Relaxed surfaces of MoNi2P3 (P-6m2)

Miller indices refer to the conventional cell with roughly a = 3.4 Å, c = 24.0 Å. A slab's termination, or an adsorbate's site, needn't be the most stable one. Unless it was free, the lattice is the bulk crystal's, which may come from another functional.

A (0001) slab (6 Mo, 12 Ni and 18 P atoms), relaxed in RPBE:
36
Lattice="3.399 0 0 0 5.8872 0 0 0 38.8753" pbc="T T F"
P 1.699 1.054 7.486
Ni 0 5.765 8.534
Ni 1.699 3.014 8.617
P 0 1.909 9.442
P 1.699 4.886 9.768
Ni 0 0.089 11.087
Ni 1.699 2.888 11.126
P 0 3.929 12.253
P 1.699 0.983 12.355
Mo 1.699 2.97 13.849
Mo 0 5.862 13.847
P 1.699 0.986 15.359
P 0 3.922 15.386
Ni 0 0.006 16.641
Ni 1.699 2.941 16.649
P 0 1.963 17.91
P 1.699 4.91 17.908
Mo 0 0.002 19.438
Mo 1.699 2.946 19.437
P 0 1.966 20.967
P 1.699 4.906 20.966
Ni 1.699 2.95 22.234
Ni 0 5.885 22.226
P 1.699 0.979 23.49
P 0 3.93 23.517
Mo 0 0.026 25.026
Mo 1.699 2.919 25.028
P 0 3.926 26.52
P 1.699 0.986 26.622
Ni 0 5.832 27.749
Ni 1.699 3.032 27.788
P 0 1.942 29.108
P 1.699 4.853 29.433
Ni 0 0.07 30.258
Ni 1.699 2.822 30.342
P 0 3.997 31.389

A (0001) slab with C added as an adsorbate (1 C, 12 Mo, 24 Ni and 36 P atoms), relaxed in RPBE with the first 62 atoms held:
73
Lattice="3.399 5.8872 0 -3.399 5.8872 0 0 0 38.8753" pbc="T T F"
P -1.699 6.941 6.236
P 1.699 6.941 6.236
Ni 0 5.765 7.284
Ni 0 11.652 7.284
Ni -1.699 3.014 7.367
Ni 1.699 3.014 7.367
P 0 1.909 8.192
P 0 7.797 8.192
P -1.699 4.886 8.518
P 1.699 4.886 8.518
Ni 0 0.089 9.837
Ni 0 5.976 9.837
Ni -1.699 8.776 9.876
Ni 1.699 8.776 9.876
P 0 3.929 11.003
P 0 9.816 11.003
P -1.699 6.87 11.105
P 1.699 6.87 11.105
Mo -1.699 2.97 12.599
Mo 1.699 2.97 12.599
Mo 0 5.862 12.597
Mo 0 11.749 12.597
P 0 3.922 14.136
P -1.699 6.873 14.109
P 1.699 6.873 14.109
P 0 9.809 14.136
Ni 0 0.006 15.391
Ni 0 5.893 15.391
Ni -1.699 8.828 15.399
Ni 1.699 8.828 15.399
P 0 1.963 16.66
P -1.699 4.91 16.658
P 1.699 4.91 16.658
P 0 7.85 16.66
Mo 0 0.002 18.188
Mo -1.699 2.946 18.187
Mo 1.699 2.946 18.187
Mo 0 5.89 18.188
P 0 1.966 19.717
P -1.699 4.906 19.716
P 1.699 4.906 19.716
P 0 7.853 19.717
Ni -1.699 2.95 20.984
Ni 1.699 2.95 20.984
Ni 0 5.885 20.976
Ni 0 11.772 20.976
P -1.699 6.866 22.24
P 1.699 6.866 22.24
P 0 3.93 22.267
P 0 9.817 22.267
Mo 0 0.026 23.776
Mo 0 5.913 23.776
Mo -1.699 8.806 23.778
Mo 1.699 8.806 23.778
P 0 3.926 25.27
P 0 9.813 25.27
P -1.699 6.873 25.372
P 1.699 6.873 25.372
Ni -1.699 3.032 26.538
Ni 1.699 3.032 26.538
Ni 0 5.832 26.499
Ni 0 11.719 26.499
P 1.675 4.944 27.683
P -0.043 1.921 27.886
P -0.031 7.903 27.991
P -1.666 4.919 28.269
Ni 1.524 3.122 29.008
Ni 3.204 5.84 29.039
Ni 0.236 5.926 28.998
Ni 1.714 8.726 29.059
C 2.491 4.327 30.323
P 0.804 10.241 30.596
P 0.825 4.527 30.743

A (0001) slab with C added as an adsorbate (1 C, 12 Mo, 24 Ni and 36 P atoms), relaxed in RPBE with the first 62 atoms held:
73
Lattice="3.399 5.8872 0 -3.399 5.8872 0 0 0 38.8753" pbc="T T F"
P -1.699 6.941 6.236
P 1.699 6.941 6.236
Ni 0 5.765 7.284
Ni 0 11.652 7.284
Ni -1.699 3.014 7.367
Ni 1.699 3.014 7.367
P 0 1.909 8.192
P 0 7.797 8.192
P -1.699 4.886 8.518
P 1.699 4.886 8.518
Ni 0 0.089 9.837
Ni 0 5.976 9.837
Ni -1.699 8.776 9.876
Ni 1.699 8.776 9.876
P 0 3.929 11.003
P 0 9.816 11.003
P -1.699 6.87 11.105
P 1.699 6.87 11.105
Mo -1.699 2.97 12.599
Mo 1.699 2.97 12.599
Mo 0 5.862 12.597
Mo 0 11.749 12.597
P 0 3.922 14.136
P -1.699 6.873 14.109
P 1.699 6.873 14.109
P 0 9.809 14.136
Ni 0 0.006 15.391
Ni 0 5.893 15.391
Ni -1.699 8.828 15.399
Ni 1.699 8.828 15.399
P 0 1.963 16.66
P -1.699 4.91 16.658
P 1.699 4.91 16.658
P 0 7.85 16.66
Mo 0 0.002 18.188
Mo -1.699 2.946 18.187
Mo 1.699 2.946 18.187
Mo 0 5.89 18.188
P 0 1.966 19.717
P -1.699 4.906 19.716
P 1.699 4.906 19.716
P 0 7.853 19.717
Ni -1.699 2.95 20.984
Ni 1.699 2.95 20.984
Ni 0 5.885 20.976
Ni 0 11.772 20.976
P -1.699 6.866 22.24
P 1.699 6.866 22.24
P 0 3.93 22.267
P 0 9.817 22.267
Mo 0 0.026 23.776
Mo 0 5.913 23.776
Mo -1.699 8.806 23.778
Mo 1.699 8.806 23.778
P 0 3.926 25.27
P 0 9.813 25.27
P -1.699 6.873 25.372
P 1.699 6.873 25.372
Ni -1.699 3.032 26.538
Ni 1.699 3.032 26.538
Ni 0 5.832 26.499
Ni 0 11.719 26.499
P 0 1.984 27.676
P 0 7.729 27.847
P -1.804 4.867 28.098
P 1.804 4.867 28.098
Ni 0 5.716 28.984
Ni 0 0.196 29.103
Ni -1.593 8.74 29.065
Ni 1.593 8.74 29.065
C 0 2.106 29.545
P 0 9.961 30.116
P 0 3.709 30.37

A (0001) slab with C added as an adsorbate (1 C, 12 Mo, 24 Ni and 36 P atoms), relaxed in RPBE with the first 62 atoms held:
73
Lattice="3.399 5.8872 0 -3.399 5.8872 0 0 0 38.8753" pbc="T T F"
P -1.699 6.941 6.236
P 1.699 6.941 6.236
Ni 0 5.765 7.284
Ni 0 11.652 7.284
Ni -1.699 3.014 7.367
Ni 1.699 3.014 7.367
P 0 1.909 8.192
P 0 7.797 8.192
P -1.699 4.886 8.518
P 1.699 4.886 8.518
Ni 0 0.089 9.837
Ni 0 5.976 9.837
Ni -1.699 8.776 9.876
Ni 1.699 8.776 9.876
P 0 3.929 11.003
P 0 9.816 11.003
P -1.699 6.87 11.105
P 1.699 6.87 11.105
Mo -1.699 2.97 12.599
Mo 1.699 2.97 12.599
Mo 0 5.862 12.597
Mo 0 11.749 12.597
P 0 3.922 14.136
P -1.699 6.873 14.109
P 1.699 6.873 14.109
P 0 9.809 14.136
Ni 0 0.006 15.391
Ni 0 5.893 15.391
Ni -1.699 8.828 15.399
Ni 1.699 8.828 15.399
P 0 1.963 16.66
P -1.699 4.91 16.658
P 1.699 4.91 16.658
P 0 7.85 16.66
Mo 0 0.002 18.188
Mo -1.699 2.946 18.187
Mo 1.699 2.946 18.187
Mo 0 5.89 18.188
P 0 1.966 19.717
P -1.699 4.906 19.716
P 1.699 4.906 19.716
P 0 7.853 19.717
Ni -1.699 2.95 20.984
Ni 1.699 2.95 20.984
Ni 0 5.885 20.976
Ni 0 11.772 20.976
P -1.699 6.866 22.24
P 1.699 6.866 22.24
P 0 3.93 22.267
P 0 9.817 22.267
Mo 0 0.026 23.776
Mo 0 5.913 23.776
Mo -1.699 8.806 23.778
Mo 1.699 8.806 23.778
P 0 3.926 25.27
P 0 9.813 25.27
P -1.699 6.873 25.372
P 1.699 6.873 25.372
Ni -1.699 3.032 26.538
Ni 1.699 3.032 26.538
Ni 0 5.832 26.499
Ni 0 11.719 26.499
P -0.003 7.826 27.736
P 1.694 4.959 27.939
P -1.694 4.956 27.953
P -0.004 2.074 28.233
Ni 0.003 5.935 28.974
Ni 3.395 5.882 29.025
Ni 1.537 8.846 29.071
Ni -1.547 8.855 29.069
C -0.004 10.159 29.972
P -0.006 3.932 30.068
P -0.007 8.761 30.881

A (0001) slab (12 Mo, 24 Ni and 36 P atoms), relaxed in RPBE with the first 62 atoms held:
72
Lattice="3.399 5.8872 0 -3.399 5.8872 0 0 0 38.8753" pbc="T T F"
P -1.699 6.941 6.236
P 1.699 6.941 6.236
Ni 0 5.765 7.284
Ni 0 11.652 7.284
Ni -1.699 3.014 7.367
Ni 1.699 3.014 7.367
P 0 1.909 8.192
P 0 7.797 8.192
P -1.699 4.886 8.518
P 1.699 4.886 8.518
Ni 0 0.089 9.837
Ni 0 5.976 9.837
Ni -1.699 8.776 9.876
Ni 1.699 8.776 9.876
P 0 3.929 11.003
P 0 9.816 11.003
P -1.699 6.87 11.105
P 1.699 6.87 11.105
Mo -1.699 2.97 12.599
Mo 1.699 2.97 12.599
Mo 0 5.862 12.597
Mo 0 11.749 12.597
P 0 3.922 14.136
P -1.699 6.873 14.109
P 1.699 6.873 14.109
P 0 9.809 14.136
Ni 0 0.006 15.391
Ni 0 5.893 15.391
Ni -1.699 8.828 15.399
Ni 1.699 8.828 15.399
P 0 1.963 16.66
P -1.699 4.91 16.658
P 1.699 4.91 16.658
P 0 7.85 16.66
Mo 0 0.002 18.188
Mo -1.699 2.946 18.187
Mo 1.699 2.946 18.187
Mo 0 5.89 18.188
P 0 1.966 19.717
P -1.699 4.906 19.716
P 1.699 4.906 19.716
P 0 7.853 19.717
Ni -1.699 2.95 20.984
Ni 1.699 2.95 20.984
Ni 0 5.885 20.976
Ni 0 11.772 20.976
P -1.699 6.866 22.24
P 1.699 6.866 22.24
P 0 3.93 22.267
P 0 9.817 22.267
Mo 0 0.026 23.776
Mo 0 5.913 23.776
Mo -1.699 8.806 23.778
Mo 1.699 8.806 23.778
P 0 3.926 25.27
P 0 9.813 25.27
P -1.699 6.873 25.372
P 1.699 6.873 25.372
Ni -1.699 3.032 26.538
Ni 1.699 3.032 26.538
Ni 0 5.832 26.499
Ni 0 11.719 26.499
P 1.707 4.954 27.71
P -0.004 7.837 27.713
P 0.003 2.133 28.177
P -1.718 5.014 28.396
Ni 0.255 6.004 28.979
Ni 1.456 8.751 29.043
Ni -1.434 9.016 29.016
Ni 3.127 5.985 29.073
P 1.506 4.871 30.493
P 0.185 10.044 30.475

A (0001) slab with O added as an adsorbate (12 Mo, 24 Ni, 1 O and 36 P atoms), relaxed in RPBE with the first 62 atoms held:
73
Lattice="3.399 5.8872 0 -3.399 5.8872 0 0 0 38.8753" pbc="T T F"
P -1.699 6.941 6.236
P 1.699 6.941 6.236
Ni 0 5.765 7.284
Ni 0 11.652 7.284
Ni -1.699 3.014 7.367
Ni 1.699 3.014 7.367
P 0 1.909 8.192
P 0 7.797 8.192
P -1.699 4.886 8.518
P 1.699 4.886 8.518
Ni 0 0.089 9.837
Ni 0 5.976 9.837
Ni -1.699 8.776 9.876
Ni 1.699 8.776 9.876
P 0 3.929 11.003
P 0 9.816 11.003
P -1.699 6.87 11.105
P 1.699 6.87 11.105
Mo -1.699 2.97 12.599
Mo 1.699 2.97 12.599
Mo 0 5.862 12.597
Mo 0 11.749 12.597
P 0 3.922 14.136
P -1.699 6.873 14.109
P 1.699 6.873 14.109
P 0 9.809 14.136
Ni 0 0.006 15.391
Ni 0 5.893 15.391
Ni -1.699 8.828 15.399
Ni 1.699 8.828 15.399
P 0 1.963 16.66
P -1.699 4.91 16.658
P 1.699 4.91 16.658
P 0 7.85 16.66
Mo 0 0.002 18.188
Mo -1.699 2.946 18.187
Mo 1.699 2.946 18.187
Mo 0 5.89 18.188
P 0 1.966 19.717
P -1.699 4.906 19.716
P 1.699 4.906 19.716
P 0 7.853 19.717
Ni -1.699 2.95 20.984
Ni 1.699 2.95 20.984
Ni 0 5.885 20.976
Ni 0 11.772 20.976
P -1.699 6.866 22.24
P 1.699 6.866 22.24
P 0 3.93 22.267
P 0 9.817 22.267
Mo 0 0.026 23.776
Mo 0 5.913 23.776
Mo -1.699 8.806 23.778
Mo 1.699 8.806 23.778
P 0 3.926 25.27
P 0 9.813 25.27
P -1.699 6.873 25.372
P 1.699 6.873 25.372
Ni -1.699 3.032 26.538
Ni 1.699 3.032 26.538
Ni 0 5.832 26.499
Ni 0 11.719 26.499
P -1.68 4.953 27.728
P 1.68 4.953 27.728
P 0 1.98 27.945
Ni 0 5.697 29.05
Ni 0 11.519 28.957
Ni -1.413 3.298 29.217
Ni 1.413 3.298 29.217
P 0 7.94 29.152
P 0 9.715 30.477
P 0 4.302 30.682
O 0 4.24 32.175

A (0001) slab with O added as an adsorbate (12 Mo, 24 Ni, 1 O and 36 P atoms), relaxed in RPBE with the first 62 atoms held:
73
Lattice="3.399 5.8872 0 -3.399 5.8872 0 0 0 38.8753" pbc="T T F"
P -1.699 6.941 6.236
P 1.699 6.941 6.236
Ni 0 5.765 7.284
Ni 0 11.652 7.284
Ni -1.699 3.014 7.367
Ni 1.699 3.014 7.367
P 0 1.909 8.192
P 0 7.797 8.192
P -1.699 4.886 8.518
P 1.699 4.886 8.518
Ni 0 0.089 9.837
Ni 0 5.976 9.837
Ni -1.699 8.776 9.876
Ni 1.699 8.776 9.876
P 0 3.929 11.003
P 0 9.816 11.003
P -1.699 6.87 11.105
P 1.699 6.87 11.105
Mo -1.699 2.97 12.599
Mo 1.699 2.97 12.599
Mo 0 5.862 12.597
Mo 0 11.749 12.597
P 0 3.922 14.136
P -1.699 6.873 14.109
P 1.699 6.873 14.109
P 0 9.809 14.136
Ni 0 0.006 15.391
Ni 0 5.893 15.391
Ni -1.699 8.828 15.399
Ni 1.699 8.828 15.399
P 0 1.963 16.66
P -1.699 4.91 16.658
P 1.699 4.91 16.658
P 0 7.85 16.66
Mo 0 0.002 18.188
Mo -1.699 2.946 18.187
Mo 1.699 2.946 18.187
Mo 0 5.89 18.188
P 0 1.966 19.717
P -1.699 4.906 19.716
P 1.699 4.906 19.716
P 0 7.853 19.717
Ni -1.699 2.95 20.984
Ni 1.699 2.95 20.984
Ni 0 5.885 20.976
Ni 0 11.772 20.976
P -1.699 6.866 22.24
P 1.699 6.866 22.24
P 0 3.93 22.267
P 0 9.817 22.267
Mo 0 0.026 23.776
Mo 0 5.913 23.776
Mo -1.699 8.806 23.778
Mo 1.699 8.806 23.778
P 0 3.926 25.27
P 0 9.813 25.27
P -1.699 6.873 25.372
P 1.699 6.873 25.372
Ni -1.699 3.032 26.538
Ni 1.699 3.032 26.538
Ni 0 5.832 26.499
Ni 0 11.719 26.499
P 0 1.925 27.724
P 0 7.96 27.903
P -1.632 4.939 28.087
P 1.632 4.939 28.087
Ni 0 0.14 28.998
Ni 0 6.09 29.01
Ni -1.55 2.91 29.098
Ni 1.55 2.91 29.098
P 0 4.178 30.177
P 0 9.376 30.349
O 0 10.912 30.677

A (0001) slab (12 Mo, 24 Ni and 36 P atoms), relaxed in RPBE with the first 62 atoms held:
72
Lattice="3.399 5.8872 0 -3.399 5.8872 0 0 0 38.8753" pbc="T T F"
P -1.699 6.941 6.236
P 1.699 6.941 6.236
Ni 0 5.765 7.284
Ni 0 11.652 7.284
Ni -1.699 3.014 7.367
Ni 1.699 3.014 7.367
P 0 1.909 8.192
P 0 7.797 8.192
P -1.699 4.886 8.518
P 1.699 4.886 8.518
Ni 0 0.089 9.837
Ni 0 5.976 9.837
Ni -1.699 8.776 9.876
Ni 1.699 8.776 9.876
P 0 3.929 11.003
P 0 9.816 11.003
P -1.699 6.87 11.105
P 1.699 6.87 11.105
Mo -1.699 2.97 12.599
Mo 1.699 2.97 12.599
Mo 0 5.862 12.597
Mo 0 11.749 12.597
P 0 3.922 14.136
P -1.699 6.873 14.109
P 1.699 6.873 14.109
P 0 9.809 14.136
Ni 0 0.006 15.391
Ni 0 5.893 15.391
Ni -1.699 8.828 15.399
Ni 1.699 8.828 15.399
P 0 1.963 16.66
P -1.699 4.91 16.658
P 1.699 4.91 16.658
P 0 7.85 16.66
Mo 0 0.002 18.188
Mo -1.699 2.946 18.187
Mo 1.699 2.946 18.187
Mo 0 5.89 18.188
P 0 1.966 19.717
P -1.699 4.906 19.716
P 1.699 4.906 19.716
P 0 7.853 19.717
Ni -1.699 2.95 20.984
Ni 1.699 2.95 20.984
Ni 0 5.885 20.976
Ni 0 11.772 20.976
P -1.699 6.866 22.24
P 1.699 6.866 22.24
P 0 3.93 22.267
P 0 9.817 22.267
Mo 0 0.026 23.776
Mo 0 5.913 23.776
Mo -1.699 8.806 23.778
Mo 1.699 8.806 23.778
P 0 3.926 25.27
P 0 9.813 25.27
P -1.699 6.873 25.372
P 1.699 6.873 25.372
Ni -1.699 3.032 26.538
Ni 1.699 3.032 26.538
Ni 0 5.832 26.499
Ni 0 11.719 26.499
P -1.671 4.958 27.781
P 1.671 4.958 27.781
P 0 1.961 27.864
P 0 7.942 29.026
Ni 0 11.614 28.951
Ni 0 5.642 29.09
Ni -1.38 3.227 29.168
Ni 1.38 3.227 29.168
P 0 9.756 30.367
P 0 4.146 30.691
